Relaxed surfaces of BiSc6Te5 (C2/m)

Miller indices refer to the conventional cell with roughly a = 7.2 Å, b = 12.5 Å, c = 7.3 Å, beta = 109.5°. A slab's termination, or an adsorbate's site, needn't be the most stable one. Unless it was free, the lattice is the bulk crystal's, which may come from another functional.

A (131) slab with N added as an adsorbate (3 Bi, 1 N, 18 Sc and 15 Te atoms), relaxed in RPBE with the first 24 atoms held:
37
Lattice="9.4564 0 0 -3.7956 11.3413 0 0 0 20.9" pbc="T T F"
Bi -0.001 9.462 5.809
Te 9.436 0.014 6.013
Te 5.683 1.919 6.017
Te 1.898 3.801 6.004
Te -1.9 5.674 6.024
Te 3.807 7.569 6.086
Sc 2.849 0.918 6.406
Sc -0.934 2.852 6.4
Sc 0.94 6.674 6.433
Sc -2.782 8.54 6.432
Sc 2.777 10.396 6.433
Sc 4.725 4.73 6.479
Sc 0.005 9.473 9.11
Te 2.825 0.952 9.166
Sc 5.626 1.893 9.193
Bi -0.942 2.85 9.2
Sc 1.947 3.806 9.207
Te 4.748 4.747 9.234
Sc -1.907 5.717 9.198
Te 0.94 6.629 9.2
Te -2.84 8.52 9.2
Te 2.837 10.412 9.2
Sc -3.772 11.323 9.202
Sc 3.772 7.568 9.29
Sc -0.807 2.853 12.007
Sc 4.686 4.831 11.98
Sc 1.01 6.568 11.977
Sc 6.496 8.493 11.963
Te 5.757 2.059 12.228
Te -0.1 9.339 12.174
Te 0.127 0.042 12.282
Te 1.941 3.788 12.323
Te -1.866 5.673 12.349
Sc 3.013 10.405 12.522
Bi 3.764 7.531 12.58
Sc 4.393 0.169 13.997
N 2.213 10.743 14.234

A (131) slab with N added as an adsorbate (3 Bi, 1 N, 18 Sc and 15 Te atoms), relaxed in RPBE with the first 24 atoms held:
37
Lattice="9.4564 0 0 -3.7956 11.3413 0 0 0 20.9" pbc="T T F"
Bi -0.001 9.462 5.809
Te 9.436 0.014 6.013
Te 5.683 1.919 6.017
Te 1.898 3.801 6.004
Te -1.9 5.674 6.024
Te 3.807 7.569 6.086
Sc 2.849 0.918 6.406
Sc -0.934 2.852 6.4
Sc 0.94 6.674 6.433
Sc -2.782 8.54 6.432
Sc 2.777 10.396 6.433
Sc 4.725 4.73 6.479
Sc 0.005 9.473 9.11
Te 2.825 0.952 9.166
Sc 5.626 1.893 9.193
Bi -0.942 2.85 9.2
Sc 1.947 3.806 9.207
Te 4.748 4.747 9.234
Sc -1.907 5.717 9.198
Te 0.94 6.629 9.2
Te -2.84 8.52 9.2
Te 2.837 10.412 9.2
Sc -3.772 11.323 9.202
Sc 3.772 7.568 9.29
Sc 2.86 0.751 11.912
Sc -2.548 8.435 11.944
Sc 2.673 10.73 11.946
Sc 8.389 2.697 11.99
Sc 1.395 6.458 12.136
Te 1.756 3.47 12.238
Sc 4.38 5.108 12.169
Te -1.841 5.609 12.323
Te 5.667 11.274 12.322
Te 5.512 2.086 12.395
Te 0.136 9.369 12.355
Bi 4.032 8.146 12.556
N 3.038 6.145 13.153

A (131) slab (3 Bi, 18 Sc and 15 Te atoms), relaxed in RPBE with the first 24 atoms held:
36
Lattice="9.4564 0 0 -3.7956 11.3413 0 0 0 20.9" pbc="T T F"
Bi -0.001 9.462 5.809
Te 9.436 0.014 6.013
Te 5.683 1.919 6.017
Te 1.898 3.801 6.004
Te -1.9 5.674 6.024
Te 3.807 7.569 6.086
Sc 2.849 0.918 6.406
Sc -0.934 2.852 6.4
Sc 0.94 6.674 6.433
Sc -2.782 8.54 6.432
Sc 2.777 10.396 6.433
Sc 4.725 4.73 6.479
Sc 0.005 9.473 9.11
Te 2.825 0.952 9.166
Sc 5.626 1.893 9.193
Bi -0.942 2.85 9.2
Sc 1.947 3.806 9.207
Te 4.748 4.747 9.234
Sc -1.907 5.717 9.198
Te 0.94 6.629 9.2
Te -2.84 8.52 9.2
Te 2.837 10.412 9.2
Sc -3.772 11.323 9.202
Sc 3.772 7.568 9.29
Sc 2.847 0.972 11.921
Sc -0.947 2.844 12.002
Sc 4.73 4.781 11.994
Sc 1.005 6.648 11.968
Sc 6.559 8.496 11.969
Sc 2.835 10.359 11.968
Te -0.035 9.471 12.311
Te 0.014 0.022 12.373
Te 5.677 1.894 12.392
Te 1.891 3.78 12.384
Te -1.858 5.684 12.385
Bi 3.78 7.577 12.596

A (10-1) slab with N added as an adsorbate (3 Bi, 1 N, 18 Sc and 15 Te atoms), relaxed in RPBE with the first 24 atoms held:
37
Lattice="8.4494 0 0 0 12.6899 0 0 0 20.9072" pbc="T T F"
Bi 2.105 6.345 5.823
Te 2.093 2.091 6.016
Te 6.327 2.136 6.005
Te 2.093 10.599 6.016
Te 6.327 10.554 6.005
Te 6.316 6.345 6.102
Sc 4.235 0 6.401
Sc 4.165 4.247 6.435
Sc 0.029 4.262 6.435
Sc 0.029 8.428 6.435
Sc 4.165 8.443 6.435
Sc 8.412 0 6.455
Sc 2.102 6.345 9.121
Bi 4.214 0 9.204
Te 8.439 0 9.204
Sc 2.06 2.127 9.196
Sc 6.368 2.127 9.211
Te 4.214 4.218 9.204
Te 8.439 4.251 9.204
Te 8.439 8.439 9.204
Te 4.214 8.472 9.204
Sc 2.06 10.563 9.196
Sc 6.368 10.563 9.211
Sc 6.327 6.345 9.286
Sc 4.206 3.851 11.936
Sc 4.206 8.826 11.937
Sc 4.211 12.684 12.023
Sc 8.435 12.684 11.954
Sc 8.345 4.694 12.14
Te 2.432 6.339 12.108
Sc 8.343 7.975 12.141
Te 1.999 2.085 12.391
Te 6.413 2.077 12.391
Te 1.999 10.593 12.39
Te 6.413 10.602 12.391
Bi 5.728 6.338 12.618
N 7.978 6.334 13.135

A (10-1) slab with N added as an adsorbate (3 Bi, 1 N, 18 Sc and 15 Te atoms), relaxed in RPBE with the first 24 atoms held:
37
Lattice="8.4494 0 0 0 12.6899 0 0 0 20.9072" pbc="T T F"
Bi 2.105 6.345 5.823
Te 2.093 2.091 6.016
Te 6.327 2.136 6.005
Te 2.093 10.599 6.016
Te 6.327 10.554 6.005
Te 6.316 6.345 6.102
Sc 4.235 0 6.401
Sc 4.165 4.247 6.435
Sc 0.029 4.262 6.435
Sc 0.029 8.428 6.435
Sc 4.165 8.443 6.435
Sc 8.412 0 6.455
Sc 2.102 6.345 9.121
Bi 4.214 0 9.204
Te 8.439 0 9.204
Sc 2.06 2.127 9.196
Sc 6.368 2.127 9.211
Te 4.214 4.218 9.204
Te 8.439 4.251 9.204
Te 8.439 8.439 9.204
Te 4.214 8.472 9.204
Sc 2.06 10.563 9.196
Sc 6.368 10.563 9.211
Sc 6.327 6.345 9.286
Sc 4.203 0 12.05
Sc 8.446 0 11.968
Sc 4.254 4.039 11.971
Sc 4.254 8.651 11.971
Te 2.267 6.345 12.064
Bi 6.145 6.345 12.328
Te 2.051 2.121 12.413
Te 6.373 2.078 12.387
Te 2.051 10.568 12.413
Te 6.373 10.612 12.387
Sc 0.058 4.844 13.427
Sc 0.058 7.846 13.427
N 0.156 6.345 14.536

A (10-1) slab with N added as an adsorbate (3 Bi, 1 N, 18 Sc and 15 Te atoms), relaxed in RPBE with the first 24 atoms held:
37
Lattice="8.4494 0 0 0 12.6899 0 0 0 20.9072" pbc="T T F"
Bi 2.105 6.345 5.823
Te 2.093 2.091 6.016
Te 6.327 2.136 6.005
Te 2.093 10.599 6.016
Te 6.327 10.554 6.005
Te 6.316 6.345 6.102
Sc 4.235 0 6.401
Sc 4.165 4.247 6.435
Sc 0.029 4.262 6.435
Sc 0.029 8.428 6.435
Sc 4.165 8.443 6.435
Sc 8.412 0 6.455
Sc 2.102 6.345 9.121
Bi 4.214 0 9.204
Te 8.439 0 9.204
Sc 2.06 2.127 9.196
Sc 6.368 2.127 9.211
Te 4.214 4.218 9.204
Te 8.439 4.251 9.204
Te 8.439 8.439 9.204
Te 4.214 8.472 9.204
Sc 2.06 10.563 9.196
Sc 6.368 10.563 9.211
Sc 6.327 6.345 9.286
Sc 4.217 4.291 11.982
Sc 8.429 4.365 11.967
Sc 8.43 8.323 11.967
Sc 4.217 8.398 11.982
Te 6.357 2.257 12.24
Te 6.358 10.43 12.24
Te 2.041 2.293 12.292
Te 2.123 6.344 12.33
Te 2.041 10.396 12.291
Sc 3.847 0 12.404
Bi 6.303 6.344 12.605
N 4.645 12.687 14.143
Sc 6.447 12.688 14.06

A (10-1) slab (3 Bi, 18 Sc and 15 Te atoms), relaxed in RPBE with the first 24 atoms held:
36
Lattice="8.4494 0 0 0 12.6899 0 0 0 20.9072" pbc="T T F"
Bi 2.105 6.345 5.823
Te 2.093 2.091 6.016
Te 6.327 2.136 6.005
Te 2.093 10.599 6.016
Te 6.327 10.554 6.005
Te 6.316 6.345 6.102
Sc 4.235 0 6.401
Sc 4.165 4.247 6.435
Sc 0.029 4.262 6.435
Sc 0.029 8.428 6.435
Sc 4.165 8.443 6.435
Sc 8.412 0 6.455
Sc 2.102 6.345 9.121
Bi 4.214 0 9.204
Te 8.439 0 9.204
Sc 2.06 2.127 9.196
Sc 6.368 2.127 9.211
Te 4.214 4.218 9.204
Te 8.439 4.251 9.204
Te 8.439 8.439 9.204
Te 4.214 8.472 9.204
Sc 2.06 10.563 9.196
Sc 6.368 10.563 9.211
Sc 6.327 6.345 9.286
Sc 0.017 0.001 11.954
Sc 4.198 0.001 12.008
Sc 4.266 4.246 11.973
Sc 8.403 4.265 11.973
Sc 4.266 8.447 11.973
Sc 8.403 8.427 11.973
Te 2.118 6.346 12.298
Te 2.104 2.135 12.396
Te 6.339 2.093 12.387
Te 2.104 10.558 12.397
Te 6.339 10.6 12.387
Bi 6.327 6.346 12.578

A (021) slab (3 Bi, 18 Sc and 15 Te atoms), relaxed in r2SCAN+rVV10 with the first 14 atoms held:
36
Lattice="7.1991 0 0 -1.1982 9.2218 0 0 0 28.3135" pbc="T T F"
Te 3.6 7.027 11.675
Sc 3.602 0.481 12.044
Te 2.399 3.12 12.443
Sc 1.202 5.764 12.841
Bi 0 8.434 13.209
Sc -0.004 1.881 13.576
Te 5.998 4.526 13.974
Sc 4.795 7.165 14.373
Te 4.798 0.619 14.742
Sc 3.596 3.291 15.112
Te 2.399 5.931 15.506
Sc 1.202 8.571 15.9
Te 1.198 2.022 16.269
Sc 0.002 4.698 16.638
Te 4.689 8.332 7.709
Bi 3.036 4.071 7.827
Sc 5.445 5.608 7.958
Sc 4.587 1.649 8.549
Sc 2.582 6.759 9.078
Te 2.316 0.202 9.313
Sc 1.247 2.945 9.839
Te 0.009 5.622 10.164
Sc 5.915 8.262 10.436
Sc 4.531 4.367 10.675
Te 6.003 1.765 10.97
Te 6.005 7.345 16.937
Sc 6.027 0.716 17.522
Bi 4.752 3.387 17.751
Sc 3.746 6.144 18.252
Te 2.398 8.75 18.693
Sc 2.263 2.13 18.816
Te 1.413 4.909 19.372
Sc -0.131 7.481 19.505
Sc 6.276 3.688 20.086
Te 0.027 0.95 20.261
Te 5.005 6.082 20.923

A (021) slab (5 Bi, 30 Sc and 25 Te atoms), relaxed in r2SCAN+rVV10 with the first 14 atoms held:
60
Lattice="7.1991 0 0 -1.1982 9.2218 0 0 0 37.5016" pbc="T T F"
Te 1.198 2.022 16.269
Sc 0.002 4.698 16.638
Te 5.998 7.337 17.037
Sc 6 0.759 17.436
Bi 4.798 3.429 17.803
Sc 3.596 6.098 18.17
Te 2.399 8.742 18.568
Sc 2.394 2.16 18.967
Te 1.198 4.836 19.336
Sc -0.004 7.508 19.706
Te -0.003 0.926 20.1
Sc 6 3.567 20.494
Te 4.798 6.238 20.864
Sc 3.602 8.914 21.232
Te 4.581 8.403 7.624
Bi 3.143 4.086 7.876
Sc 5.416 5.771 7.931
Sc 4.453 1.553 8.647
Te 2.174 0.091 9.23
Sc 2.626 6.799 9.192
Sc 1.457 2.875 9.936
Te 0.019 5.522 10.06
Sc 5.773 8.124 10.367
Sc 4.524 4.384 10.732
Te 6.08 1.776 10.928
Sc 3.57 0.531 11.835
Te 3.578 7.017 11.845
Te 2.479 3.148 12.539
Sc 1.142 5.749 12.723
Bi -0.01 8.429 13.103
Sc 0.018 1.845 13.58
Te 5.955 4.511 13.897
Sc 4.849 7.197 14.441
Te 4.774 0.611 14.697
Sc 3.609 3.269 15.189
Te 2.382 5.932 15.475
Sc 1.173 8.575 15.846
Te 3.603 2.34 21.612
Sc 2.407 4.986 22.027
Bi 1.231 7.642 22.426
Sc 1.203 1.078 22.703
Te 0.022 3.743 23.199
Sc 5.985 6.399 23.516
Te 4.826 9.063 23.953
Sc 4.784 2.485 24.263
Te 3.624 5.156 24.751
Sc 2.472 7.839 25.197
Te 2.341 1.232 25.337
Sc 1.254 3.892 25.992
Te 0.029 6.567 26.101
Sc -1.143 9.176 26.747
Bi 5.93 2.608 26.929
Sc 4.994 5.385 27.483
Sc 3.42 1.343 27.903
Te 3.638 7.991 27.946
Te 2.678 4.131 28.639
Sc 1.102 6.689 28.679
Sc 0.305 2.904 29.245
Te 1.261 0.166 29.453
Te 6.256 5.299 30.13

A (021) slab (3 Bi, 18 Sc and 15 Te atoms), relaxed in r2SCAN+rVV10 with the first 14 atoms held:
36
Lattice="7.1991 0 0 -1.1982 9.2218 0 0 0 28.3123" pbc="T T F"
Sc 4.802 4.355 11.674
Te 3.6 7.027 12.044
Sc 3.602 0.481 12.413
Te 2.399 3.12 12.812
Sc 1.202 5.764 13.21
Bi 0 8.434 13.577
Sc -0.004 1.881 13.944
Te 5.998 4.526 14.343
Sc 4.795 7.165 14.742
Te 4.798 0.619 15.11
Sc 3.596 3.291 15.48
Te 2.399 5.931 15.874
Sc 1.202 8.571 16.268
Te 1.198 2.022 16.638
Te -0.176 2.962 7.414
Te 4.788 8.107 8.09
Sc 5.766 5.367 8.25
Sc 4.922 1.6 8.795
Bi 3.364 4.143 8.835
Sc 2.545 6.891 9.497
Te 2.41 0.285 9.629
Sc 1.088 2.905 10.069
Te 0.05 5.647 10.592
Sc 5.993 8.313 10.82
Te 6.002 1.704 11.366
Te 6.007 7.279 17.341
Sc 0.286 4.687 17.657
Sc 6.089 0.759 17.891
Bi 4.791 3.417 18.177
Sc 3.573 6.107 18.477
Te 2.483 8.832 19.005
Sc 2.23 2.301 19.231
Sc 0.203 7.399 19.759
Sc 6.593 3.431 20.355
Te 1.724 5.001 20.377
Te 0.137 0.71 20.622

A (021) slab (5 Bi, 30 Sc and 25 Te atoms), relaxed in r2SCAN+rVV10 with the first 14 atoms held:
60
Lattice="7.1991 0 0 -1.1982 9.2218 0 0 0 37.5005" pbc="T T F"
Sc 1.202 8.571 16.268
Te 1.198 2.022 16.638
Sc 0.002 4.698 17.007
Te 5.998 7.337 17.406
Sc 6 0.759 17.804
Bi 4.798 3.429 18.171
Sc 3.596 6.098 18.538
Te 2.399 8.742 18.937
Sc 2.394 2.16 19.336
Te 1.198 4.836 19.704
Sc -0.004 7.508 20.074
Te -0.003 0.926 20.468
Sc 6 3.567 20.862
Te 4.798 6.238 21.232
Te -0.214 2.965 7.395
Te 4.764 8.112 8.088
Sc 5.733 5.367 8.258
Bi 3.298 4.146 8.737
Sc 4.9 1.616 8.801
Te 2.376 0.255 9.547
Sc 2.594 6.896 9.593
Sc 1.066 2.871 10.034
Te 0.066 5.642 10.584
Sc 5.971 8.303 10.787
Te 5.979 1.708 11.388
Sc 4.729 4.385 11.491
Te 3.669 7.04 12.162
Sc 3.524 0.422 12.288
Te 2.387 3.11 12.754
Sc 1.228 5.793 13.212
Bi -0.02 8.423 13.559
Sc 0.033 1.863 13.979
Te 5.98 4.52 14.294
Sc 4.799 7.178 14.799
Te 4.775 0.625 15.077
Sc 3.588 3.278 15.483
Te 2.395 5.923 15.882
Sc 3.616 8.912 21.636
Te 3.626 2.333 22.033
Sc 2.372 4.985 22.304
Bi 1.242 7.648 22.829
Sc 1.162 1.057 23.049
Te 0.042 3.75 23.608
Sc 5.989 6.421 23.894
Te 4.82 9.053 24.411
Sc 4.889 2.517 24.786
Te 3.507 5.129 24.944
Te 2.432 1.285 25.625
Sc 2.374 7.776 25.742
Te -0.109 6.443 26.569
Sc 1.38 3.858 26.667
Sc 0.429 0.085 27.292
Bi 5.931 2.691 27.549
Sc 4.525 5.377 27.521
Sc 3.36 1.269 28.302
Te 3.952 8.128 28.282
Sc 1.571 6.836 28.78
Te 2.674 4.175 29.38
Sc 0.622 2.334 29.601
Te 0.316 8.992 30.11

A (111) slab (3 Bi, 18 Sc and 15 Te atoms), relaxed in r2SCAN+rVV10 with the first 12 atoms held:
36
Lattice="7.2003 0 0 -2.4009 10.7373 0 0 0 25.4558" pbc="T T F"
Sc 5.998 0.558 11.429
Te 0.002 3.231 11.413
Sc 1.201 5.905 11.395
Te 2.404 8.598 11.414
Te 3.603 1.621 12.728
Sc 4.801 4.288 12.712
Bi -1.198 6.99 12.728
Sc 0.004 9.692 12.744
Te 0.003 0.012 14.043
Sc 1.207 2.684 14.027
Te 2.4 5.381 14.042
Sc 3.604 8.074 14.061
Te 1.123 2.741 7.283
Te 3.556 8.065 7.318
Sc 7.055 0.085 7.823
Sc 2.236 5.434 7.846
Bi 4.626 1.156 8.604
Te -0.138 6.518 8.687
Sc 6.105 3.716 8.916
Sc 1.323 9.086 8.909
Sc 2.303 2.207 9.97
Sc 4.734 7.556 10.021
Te 3.644 4.821 10.148
Te -1.155 10.197 10.151
Te 5.959 3.783 15.304
Te 1.16 9.159 15.308
Sc 0.07 6.423 15.435
Sc 4.902 1.035 15.486
Sc 3.482 4.894 16.547
Sc -1.3 10.264 16.54
Te 4.942 7.462 16.769
Bi 2.579 2.086 16.852
Sc 0.15 3.157 17.633
Sc 2.569 8.546 17.61
Te 1.249 5.915 18.138
Te 6.082 0.502 18.172

A (11-1) slab (2 Bi, 12 Sc and 10 Te atoms), relaxed in r2SCAN+rVV10 with the first 10 atoms held:
24
Lattice="7.2003 0 0 -2.3985 7.9637 0 0 0 25.5681" pbc="T T F"
Sc 6 1.785 11.018
Sc 4.798 5.804 11.001
Te 1.201 0.356 11.897
Te -0.001 4.337 11.897
Sc 2.4 2.87 12.799
Sc 1.204 6.889 12.769
Te 4.802 1.44 13.671
Te 3.604 5.423 13.672
Sc 0.002 0.01 14.55
Sc 6.006 3.956 14.567
Sc 5.362 3.738 8.041
Te -1.091 6.33 8.198
Te 0.289 2.12 8.262
Sc 1.077 4.77 9.403
Sc 2.446 0.629 9.472
Te 2.49 7.238 10.021
Bi 3.556 3.266 10.096
Te 1.114 2.522 15.547
Bi 0.047 6.494 15.472
Sc 3.556 1.167 16.096
Sc 2.527 4.989 16.165
Te 3.315 7.64 17.306
Te 4.694 3.43 17.37
Sc -1.758 6.021 17.527
